Relaxed point defects in MoTe2As2 (P3)

Each is one defect in a periodic cell, named by the atoms that it adds and removes. Nearby atoms may have rearranged, and its site needn't be the most stable one. Unless it was free, the lattice is the bulk crystal's, which may come from another functional.

One interstitial Te atom (As42Mo21Te43, charge +1, atomic moments summing to 0.7 μB), relaxed in r2SCAN+rVV10:
106
Lattice="9.3962 0 -12.4373 -4.6981 8.1373 -12.4373 4.6981 8.1373 12.4373" pbc="T T T"
As 4.714 8.13 -19.314
As 2.622 8.554 -18.051
As 5.24 6.201 -17.861
As 5.872 9.742 -17.843
Te 6.711 3.097 -14.294
Te 6.085 6.6 -14.297
Te 2.704 7.746 -14.305
Te -0.667 8.922 -14.29
Te 5.371 10.125 -14.279
Te 8.058 12.426 -14.286
Mo 8.725 3.492 -12.493
Mo 5.369 4.665 -12.518
Mo 2.019 5.794 -12.526
Mo -1.325 6.956 -12.506
Mo 8.079 6.976 -12.494
Mo 4.747 8.154 -12.535
Mo 1.371 9.31 -12.508
Mo 7.388 10.488 -12.49
Mo 4.025 11.637 -12.469
Mo 6.717 13.957 -12.479
Te 2.745 7.734 -10.78
Te -0.666 8.919 -10.762
Te 6.701 3.123 -10.721
Te 3.364 4.265 -10.718
Te 0.015 5.394 -10.734
Te 9.387 5.421 -10.679
Te -3.34 6.593 -10.695
Te 6.049 6.6 -10.719
Te 8.741 8.921 -10.709
Te 5.384 10.072 -10.696
Te 2.029 11.219 -10.663
Te 8.061 12.41 -10.695
Te 4.714 13.567 -10.67
Te 0.667 7.721 -8.156
As 10.742 6.959 -7.062
As 3.362 1.21 -7.012
As 6.69 2.353 -6.992
As 7.342 5.836 -7.029
As 8.072 9.337 -7.007
As 2.692 13.918 -6.981
As 6.037 15.119 -7.03
As 10.076 3.477 -6.921
As 11.423 10.521 -6.925
As 5.355 11.642 -6.928
As -0.66 12.698 -6.868
As 8.764 12.792 -6.935
As 0.667 3.588 -6.81
As 3.956 4.707 -6.804
As 4.601 8.166 -6.806
As 2.018 10.447 -6.653
As -1.966 5.867 -6.569
As -1.301 9.202 -6.417
As 1.305 7.055 -5.758
As 8.735 7.372 -5.669
As 4.02 15.531 -5.654
As 4.7 2.703 -5.555
As 8.02 3.926 -5.615
As 11.388 5.093 -5.575
As 6.1 9.727 -5.568
As 6.72 13.223 -5.602
As 5.422 6.225 -5.516
As 9.387 10.847 -5.548
As -1.347 3.79 -5.376
As 3.436 12.136 -5.446
As 0.03 10.947 -5.254
As 2.087 4.811 -5.178
As 2.934 8.803 -5.073
As -0.983 7.338 -4.816
Te 0.664 1.949 -1.854
Te 8.731 8.901 -1.853
Te 2.018 11.241 -1.852
Te 8.061 12.389 -1.883
Te 4.703 13.557 -1.882
Te 1.357 14.731 -1.853
Te 6.722 3.12 -1.845
Te 3.39 4.274 -1.805
Te 0.028 5.422 -1.831
Te 9.398 5.435 -1.835
Te 6.062 6.585 -1.804
Te 2.698 7.714 -1.788
Te 12.088 7.744 -1.846
Te -0.64 8.945 -1.816
Te 5.371 10.057 -1.843
Mo 2.67 2.342 -0.059
Mo 10.748 9.302 -0.062
Mo 7.396 10.462 -0.065
Mo 4.034 11.617 -0.079
Mo 0.677 12.797 -0.058
Mo 5.391 4.643 -0.01
Mo 2.02 5.799 -0.009
Mo 8.071 6.976 -0.029
Mo 4.716 8.132 -0.025
Mo 1.372 9.311 -0.039
Te 0.662 1.94 1.742
Te 12.098 7.767 1.742
Te 8.746 8.925 1.734
Te 5.384 10.088 1.744
Te 2.03 11.261 1.731
Te 3.357 4.251 1.769
Te 6.056 6.593 1.778
Te 2.7 7.759 1.769
As 4.694 8.141 5.322
As 5.363 6.262 6.789
As 2.704 8.505 6.753
As 6.027 9.637 6.792
Mo 4.713 8.143 12.379

One interstitial Te atom (As42Mo21Te43, charge -1, atomic moments summing to 0.5 μB), loosely relaxed in r2SCAN+rVV10:
106
Lattice="9.3962 0 -12.4373 -4.6981 8.1373 -12.4373 4.6981 8.1373 12.4373" pbc="T T T"
As 4.854 7.979 -19.576
As 5.509 6.043 -18.191
As 2.903 8.348 -18.069
As 6.164 9.496 -18.127
Te 6.646 3.203 -14.261
Te 3.3 4.352 -14.265
Te 5.977 6.683 -14.274
Te 2.618 7.834 -14.278
Te -0.766 9.031 -14.254
Te 8.646 8.99 -14.287
Te 5.288 10.171 -14.296
Te 7.992 12.489 -14.3
Mo 9.325 0.11 -12.46
Mo 5.3 4.753 -12.469
Mo 1.947 5.905 -12.478
Mo -1.39 7.071 -12.459
Mo 7.984 7.063 -12.473
Mo 4.634 8.236 -12.488
Mo 1.28 9.404 -12.505
Mo 7.306 10.555 -12.505
Mo 3.951 11.723 -12.503
Mo 6.653 14.045 -12.518
Mo 8.648 3.59 -12.445
Te 9.991 2.03 -10.654
Te 6.625 3.202 -10.669
Te 3.275 4.358 -10.686
Te -0.055 5.508 -10.676
Te 9.33 5.532 -10.66
Te -3.423 6.681 -10.68
Te 5.965 6.694 -10.676
Te 2.62 7.862 -10.696
Te -0.718 9.02 -10.697
Te 8.656 9.018 -10.708
Te 5.296 10.18 -10.697
Te 1.943 11.335 -10.7
Te 7.966 12.495 -10.718
Te 4.651 13.66 -10.73
Te 2.716 13.753 -7.828
As -1.86 5.635 -7.116
As 1.469 6.783 -7.078
As 0.848 3.205 -6.985
As 10.186 3.324 -7.019
As 4.16 4.412 -6.988
As 7.521 5.617 -6.997
As 4.852 7.974 -6.999
As 8.177 9.12 -6.955
As -1.141 9.187 -6.97
As 8.806 12.594 -7.031
As 6.797 2.137 -6.922
As 10.868 6.782 -6.921
As 6.05 14.939 -6.834
As 2.246 10.39 -6.665
As 5.381 11.453 -6.714
As -0.494 12.661 -6.747
As -1.219 3.698 -5.712
As 2.122 4.866 -5.664
As 5.485 6.012 -5.654
As -0.54 7.167 -5.686
As 8.199 3.693 -5.612
As 8.828 7.184 -5.59
As 2.83 8.229 -5.592
As 9.533 10.709 -5.623
As 4.848 2.593 -5.461
As 11.448 4.838 -5.515
As 6.201 9.429 -5.515
As 6.892 13.025 -5.528
As 0.104 10.661 -5.421
As 2.769 13.768 -5.307
As 4.543 15.6 -5.01
As 3.684 11.422 -4.937
Te 6.641 3.202 -1.867
Te 9.329 5.521 -1.869
Te 5.973 6.69 -1.857
Te 8.666 9.02 -1.851
Te 0.581 2.057 -1.807
Te 3.274 4.356 -1.834
Te -0.075 5.507 -1.828
Te 2.59 7.833 -1.844
Te 12.02 7.861 -1.829
Te 5.311 10.182 -1.832
Te 1.935 11.343 -1.836
Te 4.635 13.654 -1.823
Te 1.299 14.857 -1.797
Mo 5.3 4.741 -0.062
Mo 7.995 7.077 -0.069
Mo 4.61 8.24 -0.079
Mo 1.266 9.397 -0.056
Mo 0.592 12.894 -0.054
Mo 2.599 2.435 -0.018
Mo 1.938 5.909 -0.031
Mo 10.666 9.399 -0.033
Mo 7.32 10.549 -0.036
Mo 3.958 11.72 -0.043
Te 5.958 6.702 1.696
Te 2.617 7.862 1.747
Te 5.29 10.15 1.74
Te 1.932 11.346 1.733
Te 3.296 4.373 1.763
Te 12.004 7.833 1.758
Te 8.653 8.994 1.76
As 2.098 10.273 5.381
As 4.842 7.836 5.713
As 8.238 8.988 5.773
As 2.714 8.421 6.882
As 6.153 9.508 7.006
As 4.913 6.093 7.434

One interstitial Te atom (As42Mo21Te43, charge -3, atomic moments summing to 0.9 μB), loosely relaxed in r2SCAN+rVV10:
106
Lattice="9.3962 0 -12.4373 -4.6981 8.1373 -12.4373 4.6981 8.1373 12.4373" pbc="T T T"
Mo 4.707 8.168 -24.774
As 4.724 8.22 -19.402
As 5.397 6.266 -18.059
As 6.131 9.701 -17.991
As 2.782 8.539 -17.874
Te 5.364 10.876 -14.891
Te 8.203 12.773 -14.479
Te 5.676 5.813 -14.323
Te 2.689 7.603 -14.162
Te -0.679 8.877 -14.181
Te 6.666 2.918 -13.965
Te 6.62 8.405 -13.979
Mo 7.49 10.765 -12.953
Mo 4.024 11.76 -12.646
Mo 1.368 9.259 -12.453
Mo 6.762 13.969 -12.467
Mo 8.756 3.415 -12.296
Mo 1.89 5.755 -12.256
Mo 7.454 6.412 -12.344
Mo -1.316 6.961 -12.34
Mo 4.684 7.451 -12.339
Mo 5.17 4.378 -12.136
Te 8.573 8.777 -11.249
Te 5.436 9.914 -11.188
Te 8.018 12.249 -10.792
Te 2.136 11.204 -10.739
Te 4.734 13.468 -10.677
Te 9.341 5.434 -10.581
Te -0.607 8.93 -10.621
Te 10.113 1.908 -10.512
Te 6.74 2.93 -10.451
Te -0.091 5.419 -10.455
Te 2.661 7.741 -10.536
Te 7.425 15.754 -10.53
Te 3.119 4.116 -10.395
Te 5.827 6.257 -10.244
As 8.129 9.332 -7.068
As 2.059 10.5 -7.052
As 5.445 11.681 -7.129
As 8.804 12.854 -7.052
As 10.769 7.037 -6.962
As 4.74 8.164 -7.021
As -1.269 9.343 -6.964
As 2.763 14.055 -7.008
As -1.933 5.846 -6.915
As 1.406 6.985 -6.863
As 6.081 15.226 -6.885
As 10.073 3.537 -6.839
As 0.746 3.557 -6.765
As 7.446 5.825 -6.826
As 3.445 1.265 -6.719
As 6.735 2.411 -6.654
As 4.085 4.651 -6.699
As 6.103 9.77 -5.71
As 9.427 10.911 -5.656
As 3.446 12.063 -5.717
As 6.773 13.191 -5.669
As 11.489 5.124 -5.573
As 8.78 7.487 -5.558
As 2.76 8.634 -5.598
As 0.066 10.976 -5.646
As -1.328 3.935 -5.46
As 5.425 6.342 -5.488
As -0.63 7.434 -5.518
As 4.067 15.503 -5.466
As 2.052 5.132 -5.36
As 8.142 3.974 -5.335
As 4.739 2.77 -5.228
Te -0.189 9.46 -2.422
Te 6.661 3.054 -1.852
Te 2.15 11.415 -1.855
Te 3.32 4.204 -1.778
Te 9.38 5.682 -1.819
Te 2.695 7.64 -1.832
Te 0.633 1.958 -1.722
Te -0.128 5.433 -1.708
Te 6.033 6.569 -1.698
Te 12.085 7.84 -1.695
Te 4.695 13.56 -1.7
Te 1.401 14.847 -1.725
Te 8.663 8.92 -1.611
Te 5.295 10.024 -1.633
Te 7.836 12.201 -1.53
Mo 1.465 9.4 -0.196
Mo 2.654 2.285 0.045
Mo 5.348 4.576 0.002
Mo 2 5.765 0.002
Mo 0.669 12.849 -0.047
Mo 8.018 6.985 0.135
Mo 4.597 8.055 0.069
Mo 3.997 11.675 0.129
Mo 10.684 9.156 0.219
Mo 7.242 10.307 0.244
Te 3.332 4.233 1.8
Te 2.507 7.754 1.756
Te 1.886 11.208 1.762
Te 1.328 14.698 1.849
Te 5.945 6.495 1.856
Te 5.174 9.961 1.945
Te 8.658 8.785 2.03
As 4.062 4.765 5.393
As 4.778 8.209 5.494
As 2.114 10.522 5.499
As 5.439 6.24 6.824
As 2.739 8.571 6.864
As 6.057 9.709 7.005

Mo in place of one As atom (As41Mo22Te42, charge +1), loosely relaxed in r2SCAN+rVV10:
105
Lattice="9.3962 0 -12.4373 -4.6981 8.1373 -12.4373 4.6981 8.1373 12.4373" pbc="T T T"
Mo 4.959 7.11 -18.807
As 2.837 8.152 -18.637
As 5.941 9.249 -18.437
As 5.327 5.623 -16.938
Te 6.734 3.197 -14.255
Te 3.362 4.372 -14.274
Te 2.684 7.867 -14.292
Te -0.661 9.012 -14.254
Te 5.397 10.195 -14.287
Te 6.088 6.721 -14.214
Te 8.085 12.511 -14.24
Mo 5.383 4.749 -12.483
Mo 2.03 5.933 -12.476
Mo 8.122 7.079 -12.462
Mo 4.695 8.265 -12.487
Mo 1.359 9.405 -12.468
Mo 7.403 10.562 -12.462
Mo 4.055 11.728 -12.478
Mo 8.74 3.602 -12.449
Mo -1.318 7.085 -12.439
Mo 6.728 14.049 -12.445
Te 6.72 3.219 -10.671
Te 3.368 4.372 -10.696
Te 0.031 5.533 -10.654
Te 9.427 5.527 -10.65
Te 6.061 6.703 -10.702
Te 2.703 7.861 -10.67
Te -0.642 9.028 -10.657
Te 8.773 9.02 -10.68
Te 5.384 10.167 -10.682
Te 2.04 11.35 -10.678
Te 4.709 13.655 -10.67
Te -3.335 6.702 -10.631
Te 8.071 12.496 -10.65
As 4.68 7.976 -7.072
As 5.285 11.452 -7.072
As 5.759 14.859 -7.088
As 8.027 9.21 -7.004
As 6.676 2.187 -6.935
As 10.035 3.313 -6.905
As 0.618 3.405 -6.903
As 4.026 4.446 -6.912
As 7.378 5.645 -6.922
As 10.681 6.794 -6.935
As 1.896 10.349 -6.875
As 11.348 10.418 -6.908
As 2.576 13.825 -6.932
As 1.3 6.815 -6.833
As -0.735 12.611 -6.813
As -1.125 9.164 -6.694
As 8.671 12.906 -6.647
As -2.159 5.887 -6.187
As 5.977 9.545 -5.675
As 5.328 6.086 -5.606
As 8.681 7.277 -5.573
As 2.735 8.409 -5.599
As 3.343 11.883 -5.603
As 6.452 13.039 -5.613
As 4.686 2.529 -5.486
As 8.038 3.686 -5.509
As 2.042 4.875 -5.498
As 11.323 4.875 -5.469
As 9.315 10.766 -5.544
As 3.915 15.374 -5.545
As -1.341 3.679 -5.402
As 0.033 10.818 -5.305
As -0.451 7.361 -5.182
Te 0.681 2.045 -1.795
Te 6.726 3.21 -1.821
Te 3.387 4.363 -1.817
Te 0.037 5.51 -1.825
Te 9.424 5.533 -1.826
Te 6.076 6.7 -1.823
Te 2.712 7.843 -1.813
Te 12.109 7.84 -1.798
Te -0.634 9.034 -1.813
Te 8.755 9.011 -1.828
Te 5.381 10.188 -1.827
Te 2.045 11.361 -1.813
Te 4.707 13.679 -1.818
Te 1.372 14.839 -1.793
Mo 0.02 0.101 -0.002
Mo 2.709 2.429 -0.018
Mo 5.394 4.765 -0.026
Mo 2.035 5.908 -0.022
Mo 8.082 7.076 -0.027
Mo 4.728 8.245 -0.03
Mo 1.382 9.417 -0.03
Mo 10.765 9.404 -0.022
Mo 7.404 10.562 -0.041
Mo 4.059 11.738 -0.018
Mo 0.697 12.899 -0.002
Te 0.691 2.045 1.782
Te 3.38 4.369 1.769
Te 6.063 6.701 1.771
Te 2.715 7.858 1.768
Te 12.098 7.857 1.789
Te 8.752 9.02 1.758
Te 5.401 10.174 1.769
Te 2.049 11.352 1.774
As 4.634 8.027 5.45
As 7.977 9.192 5.532
As 2.619 8.408 6.84
As 5.273 6.121 6.895
As 5.952 9.569 6.878

Mo in place of one As atom (As41Mo22Te42, charge -1), loosely relaxed in r2SCAN+rVV10:
105
Lattice="9.3962 0 -12.4373 -4.6981 8.1373 -12.4373 4.6981 8.1373 12.4373" pbc="T T T"
As 4.708 8.196 -19.284
As 5.377 6.143 -18.095
As 2.715 8.267 -17.837
As 6.149 9.429 -17.681
Te 6.708 3.128 -14.26
Te -0.662 8.927 -14.303
Te 5.355 10.086 -14.263
Te 8.065 12.399 -14.282
Te 3.368 4.282 -14.242
Te 6.052 6.596 -14.238
Te 2.71 7.742 -14.249
Mo 8.722 3.515 -12.46
Mo 2.016 5.831 -12.45
Mo -1.33 6.996 -12.489
Mo 8.07 6.988 -12.454
Mo 4.708 8.151 -12.454
Mo 1.362 9.333 -12.528
Mo 7.385 10.46 -12.489
Mo 4.069 11.655 -12.468
Mo 6.699 13.964 -12.519
Mo 5.376 4.66 -12.436
Te -0.008 5.458 -10.667
Te -3.357 6.62 -10.698
Te 2.678 7.802 -10.68
Te -0.644 8.946 -10.72
Te 8.744 8.939 -10.682
Te 5.387 10.086 -10.672
Te 2.013 11.287 -10.745
Te 8.046 12.422 -10.728
Te 4.723 13.588 -10.684
Te 6.725 3.111 -10.638
Te 3.351 4.29 -10.639
Te 9.405 5.438 -10.65
Te 6.054 6.606 -10.644
As -2.007 5.781 -7.057
As 5.385 11.541 -7.095
As 2.727 13.942 -7.127
As 0.688 3.459 -7.038
As 1.355 6.915 -7.024
As 11.362 10.402 -7.01
As 1.924 10.45 -7.041
As 8.739 12.74 -7.05
As 6.083 15.108 -7.019
As 3.418 1.2 -6.906
As 4.704 8.042 -6.935
As -1.401 9.315 -6.871
As -0.779 12.755 -6.853
As 8.078 9.174 -6.824
As 4.092 4.577 -6.736
As 10.624 6.861 -6.69
As 6.77 2.349 -6.274
As 7.386 5.649 -6.039
As 9.895 3.493 -5.86
As -1.347 3.841 -5.689
As 2.643 8.538 -5.667
As 3.361 11.998 -5.743
As 6.689 13.119 -5.71
As 4.04 15.436 -5.662
As 1.963 5.008 -5.576
As -0.658 7.307 -5.646
As 5.997 9.677 -5.602
As 9.39 10.861 -5.588
As 0.015 10.838 -5.523
As 5.124 6.265 -5.265
As 4.529 2.661 -5.249
As 11.586 5.171 -5.171
As 8.783 7.491 -5.164
Mo 7.858 3.742 -4.585
Te 6.794 3.177 -1.896
Te 3.346 4.306 -1.865
Te 9.373 5.421 -1.903
Te 1.358 14.755 -1.854
Te 0.661 1.982 -1.845
Te -0.012 5.444 -1.834
Te 6.073 6.659 -1.845
Te 2.685 7.764 -1.829
Te 12.078 7.776 -1.847
Te -0.665 8.914 -1.839
Te 8.727 8.961 -1.799
Te 5.373 10.116 -1.813
Te 2.03 11.257 -1.847
Te 4.717 13.58 -1.837
Mo 0.013 0.026 -0.062
Mo 2.7 2.347 -0.074
Mo 5.38 4.708 -0.098
Mo 0.683 12.817 -0.062
Mo 2.002 5.828 -0.039
Mo 8.072 6.987 -0.043
Mo 4.7 8.168 -0.038
Mo 1.349 9.326 -0.043
Mo 10.757 9.328 -0.026
Mo 7.377 10.493 -0.001
Mo 4.029 11.656 -0.028
Te 0.694 1.957 1.747
Te 3.374 4.279 1.718
Te 6.041 6.609 1.739
Te 12.105 7.755 1.735
Te 2.005 11.278 1.743
Te 2.683 7.769 1.759
Te 8.742 8.92 1.76
Te 5.353 10.092 1.779
As 4.653 8.099 5.317
As 5.42 6.21 6.711
As 5.987 9.618 6.742
As 2.715 8.521 6.823

Mo in place of one As atom (As41Mo22Te42, charge -3), loosely relaxed in r2SCAN+rVV10:
105
Lattice="9.3962 0 -12.4373 -4.6981 8.1373 -12.4373 4.6981 8.1373 12.4373" pbc="T T T"
As 4.754 8.288 -18.323
As 5.29 5.93 -17.558
As 2.376 8.587 -17.569
Mo 6.154 9.735 -17.045
Te 5.435 10.004 -14.394
Te 6.764 3.071 -14.284
Te -0.609 8.875 -14.272
Te 2.061 11.16 -14.293
Te 8.089 12.348 -14.295
Te 6.121 6.581 -14.248
Te 2.751 7.692 -14.238
Mo 8.772 3.451 -12.467
Mo 5.435 4.609 -12.48
Mo 2.063 5.761 -12.465
Mo -1.286 6.935 -12.473
Mo 8.141 6.94 -12.469
Mo 4.755 8.11 -12.459
Mo 1.397 9.252 -12.463
Mo 7.439 10.398 -12.497
Mo 4.06 11.58 -12.485
Mo 6.764 13.926 -12.504
Te 6.757 3.057 -10.681
Te 3.41 4.2 -10.7
Te 0.042 5.38 -10.679
Te 9.459 5.378 -10.664
Te 6.104 6.558 -10.677
Te 2.737 7.703 -10.664
Te -0.623 8.872 -10.666
Te 8.807 8.886 -10.694
Te 5.43 10.054 -10.684
Te 2.066 11.209 -10.688
Te 8.1 12.36 -10.716
Te 4.746 13.532 -10.709
Te 7.44 15.848 -10.689
As 4.532 8.235 -7.14
As 7.97 9.323 -7.103
As 5.325 11.753 -7.102
As 3.337 1.227 -6.979
As 0.612 3.561 -7.04
As 3.986 4.681 -6.979
As 11.313 10.549 -7.033
As 2.586 13.993 -7.043
As 7.321 5.795 -6.889
As 10.661 6.924 -6.871
As 1.171 7.027 -6.854
As 1.81 10.568 -6.864
As 8.728 12.937 -6.894
As 6.019 15.268 -6.844
As 6.757 2.392 -6.602
As -2.155 5.933 -6.623
As -0.891 12.777 -6.636
As -1.477 9.357 -6.306
As 10.034 3.41 -5.94
As 5.936 9.761 -5.784
As 5.255 6.355 -5.681
As 9.277 10.88 -5.668
As 3.332 12.098 -5.66
As -1.382 3.852 -5.58
As 1.975 5.06 -5.612
As 8.604 7.468 -5.61
As 2.625 8.611 -5.621
As 6.633 13.223 -5.609
As 3.904 15.532 -5.615
As 4.602 2.791 -5.501
As -0.651 7.289 -5.211
As 0.043 11.009 -5.195
As 7.743 4.119 -5.134
As 11.392 5.348 -5.121
Te 3.407 4.216 -1.85
Te 9.439 5.377 -1.85
Te 6.102 6.545 -1.869
Te 2.725 7.685 -1.853
Te 12.142 7.715 -1.854
Te -0.638 8.876 -1.871
Te 8.792 8.882 -1.868
Te 5.42 10.041 -1.864
Te 2.084 11.206 -1.871
Te 0.72 1.913 -1.828
Te 0.054 5.377 -1.835
Te 8.118 12.372 -1.845
Te 4.759 13.541 -1.848
Te 1.411 14.698 -1.844
Mo 5.425 4.598 -0.065
Mo 8.106 6.944 -0.07
Mo 4.749 8.093 -0.076
Mo 1.396 9.27 -0.077
Mo 10.802 9.262 -0.055
Mo 7.442 10.414 -0.07
Mo 4.09 11.593 -0.063
Mo 0.727 12.748 -0.076
Mo 2.743 2.286 -0.037
Mo 2.066 5.757 -0.039
Mo 0.053 16.24 -0.048
Te 6.087 6.553 1.722
Te 2.74 7.722 1.729
Te 8.784 8.868 1.727
Te 5.426 10.026 1.725
Te 2.07 11.211 1.712
Te 1.384 14.68 1.745
Te 0.725 1.895 1.762
Te 3.422 4.222 1.751
As 4.603 8.168 5.338
As 2.611 8.613 6.747
As 5.951 9.73 6.719
As 5.298 6.309 6.811

Mo in place of one As atom (As41Mo22Te42, charge -2, atomic moments summing to 1.1 μB), loosely relaxed in r2SCAN+rVV10:
105
Lattice="9.3962 0 -12.4373 -4.6981 8.1373 -12.4373 4.6981 8.1373 12.4373" pbc="T T T"
As 4.738 8.327 -18.661
As 5.308 6.14 -17.677
As 2.469 8.611 -17.688
Mo 6.117 9.76 -17.097
Te 5.425 10.012 -14.359
Te 6.774 3.06 -14.25
Te 2.046 11.159 -14.281
Te 8.11 12.343 -14.277
Te 6.125 6.566 -14.23
Te 2.745 7.681 -14.229
Te -0.62 8.86 -14.249
Mo 5.43 4.609 -12.46
Mo 8.148 6.914 -12.452
Mo 4.748 8.084 -12.452
Mo 1.39 9.238 -12.453
Mo 7.475 10.387 -12.487
Mo 4.043 11.588 -12.491
Mo 6.775 13.913 -12.483
Mo 8.786 3.441 -12.439
Mo 2.069 5.749 -12.444
Mo -1.278 6.925 -12.442
Te 6.759 3.055 -10.663
Te 3.413 4.192 -10.674
Te 6.105 6.555 -10.659
Te 2.744 7.7 -10.651
Te 8.81 8.867 -10.682
Te 5.433 10.047 -10.698
Te 2.072 11.195 -10.677
Te 8.106 12.34 -10.698
Te 4.755 13.505 -10.692
Te 7.44 15.833 -10.66
Te 0.052 5.365 -10.649
Te 9.463 5.367 -10.631
Te -0.612 8.858 -10.637
As 4.579 8.233 -7.096
As 5.322 11.747 -7.064
As 3.305 1.262 -6.979
As 0.583 3.58 -7.018
As 3.971 4.706 -6.958
As 7.987 9.389 -7.035
As 11.304 10.545 -6.979
As 2.59 14.02 -7.045
As 7.32 5.838 -6.904
As 10.65 6.946 -6.89
As 1.19 7.056 -6.908
As 1.83 10.554 -6.907
As 8.705 12.951 -6.882
As 6.003 15.266 -6.88
As -2.137 5.941 -6.756
As 6.695 2.411 -6.689
As -0.853 12.794 -6.748
As -1.574 9.392 -6.488
As 10.006 3.421 -6.255
As 5.942 9.78 -5.712
As 3.3 12.106 -5.657
As -1.398 3.907 -5.569
As 1.943 5.106 -5.609
As 5.263 6.352 -5.642
As 8.62 7.477 -5.589
As 2.624 8.617 -5.624
As 9.293 10.926 -5.589
As 6.616 13.252 -5.583
As 3.903 15.567 -5.615
As 4.574 2.804 -5.495
As -0.708 7.382 -5.342
As -0.028 10.96 -5.315
As 7.86 4.059 -5.239
As 11.35 5.22 -5.239
Te -0.622 8.847 -1.851
Te 2.088 11.198 -1.85
Te 0.723 1.892 -1.794
Te 3.404 4.202 -1.811
Te 0.061 5.36 -1.818
Te 9.455 5.371 -1.843
Te 6.106 6.535 -1.835
Te 2.741 7.676 -1.818
Te 12.151 7.703 -1.83
Te 8.796 8.865 -1.835
Te 5.424 10.028 -1.82
Te 8.117 12.358 -1.822
Te 4.758 13.524 -1.816
Te 1.416 14.687 -1.807
Mo 1.406 9.265 -0.054
Mo 2.742 2.263 -0.006
Mo 5.43 4.595 -0.038
Mo 2.06 5.748 -0.012
Mo 8.113 6.921 -0.045
Mo 4.761 8.08 -0.037
Mo 10.81 9.245 -0.03
Mo 7.449 10.403 -0.038
Mo 4.087 11.58 -0.03
Mo 0.739 12.727 -0.045
Mo 0.051 16.226 -0.015
Te 2.075 11.195 1.75
Te 0.724 1.877 1.799
Te 3.421 4.208 1.771
Te 6.099 6.539 1.758
Te 2.744 7.713 1.753
Te 8.793 8.847 1.751
Te 5.431 10.017 1.759
Te 1.387 14.663 1.774
As 4.592 8.19 5.352
As 5.931 9.748 6.745
As 5.292 6.313 6.798
As 2.612 8.601 6.789

Mo in place of one Te atom (As42Mo22Te41, charge -2, atomic moments summing to 1.6 μB), relaxed in r2SCAN+rVV10:
105
Lattice="9.3962 0 -12.4373 -4.6981 8.1373 -12.4373 4.6981 8.1373 12.4373" pbc="T T T"
As 4.695 8.142 -19.449
As 5.352 6.22 -18.04
As 2.697 8.5 -18.022
As 6.016 9.662 -17.998
Te -0.632 8.916 -14.276
Te 6.719 3.095 -14.219
Te 3.381 4.315 -14.237
Te 6.095 6.58 -14.237
Te 2.756 7.77 -14.192
Te 5.401 10.037 -14.227
Te 7.906 12.384 -14.247
Mo 8.77 3.497 -12.468
Mo -1.347 6.976 -12.485
Mo 1.367 9.342 -12.457
Mo 5.393 4.677 -12.434
Mo 2.016 5.839 -12.441
Mo 8.103 6.938 -12.446
Mo 4.811 8.099 -12.392
Mo 7.356 10.408 -12.415
Mo 6.603 13.919 -12.441
Mo 4.16 11.346 -12.268
Te 6.764 3.118 -10.669
Te 9.457 5.41 -10.657
Te -0.019 5.452 -10.665
Te 2.712 7.791 -10.665
Te -0.664 8.909 -10.703
Te 8.802 8.891 -10.68
Te 8.001 12.396 -10.672
Te 4.605 13.55 -10.673
Te 7.348 15.859 -10.662
Te 3.368 4.35 -10.626
Te 6.119 6.543 -10.61
Te 1.987 11.25 -10.625
Te 5.505 9.917 -10.438
As 4.685 8.103 -6.961
As 5.366 11.619 -7.008
As 8.745 12.757 -6.962
As 2.681 13.945 -6.99
As 6.022 15.117 -6.985
As 6.68 2.345 -6.854
As 0.687 3.494 -6.909
As 10.058 3.498 -6.891
As -2.006 5.81 -6.948
As 1.338 6.959 -6.895
As 10.721 6.96 -6.898
As -1.326 9.308 -6.889
As 8.071 9.288 -6.893
As 1.976 10.451 -6.926
As 11.389 10.454 -6.917
As -0.693 12.755 -6.889
As 3.369 1.185 -6.85
As 4.035 4.614 -6.813
As 7.386 5.799 -6.849
As -1.351 3.881 -5.551
As 2.693 8.538 -5.551
As 6.01 9.696 -5.595
As 3.365 12.022 -5.601
As 6.704 13.177 -5.617
As 4.023 15.463 -5.556
As 8.067 3.874 -5.465
As 1.993 5.044 -5.477
As 11.395 5.049 -5.49
As 5.357 6.23 -5.49
As -0.689 7.354 -5.522
As 8.731 7.366 -5.477
As 0.005 10.854 -5.474
As 9.391 10.867 -5.508
As 4.701 2.7 -5.4
Te 3.374 4.252 -1.862
Te 0.644 1.92 -1.836
Te 6.848 3.165 -1.814
Te 0.029 5.423 -1.84
Te 6.204 6.597 -1.811
Te 2.746 7.737 -1.828
Te 11.931 7.683 -1.804
Te -0.654 8.91 -1.791
Te 8.735 8.983 -1.806
Te 5.416 10.111 -1.761
Te 2.006 11.249 -1.847
Te 4.713 13.58 -1.83
Te 1.3 14.717 -1.816
Mo 8.733 5.291 -1.116
Mo 2.684 2.311 -0.063
Mo 5.342 4.654 -0.05
Mo 2.039 5.8 -0.048
Mo 4.744 8.122 -0.02
Mo 14.035 8.136 -0.043
Mo 1.397 9.301 -0.048
Mo 10.698 9.321 0.019
Mo 7.452 10.55 0.033
Mo 4.012 11.661 -0.027
Mo 0.62 12.752 -0.046
Mo 8.074 7.281 0.154
Te 0.681 1.909 1.749
Te 3.359 4.24 1.741
Te 2 11.253 1.75
Te 1.297 14.713 1.722
Te 6.019 6.596 1.823
Te 2.725 7.748 1.754
Te 5.378 10.095 1.755
Te 8.788 9.111 1.976
As 4.695 8.139 5.423
As 5.368 6.227 6.836
As 2.716 8.524 6.868
As 5.997 9.664 6.888
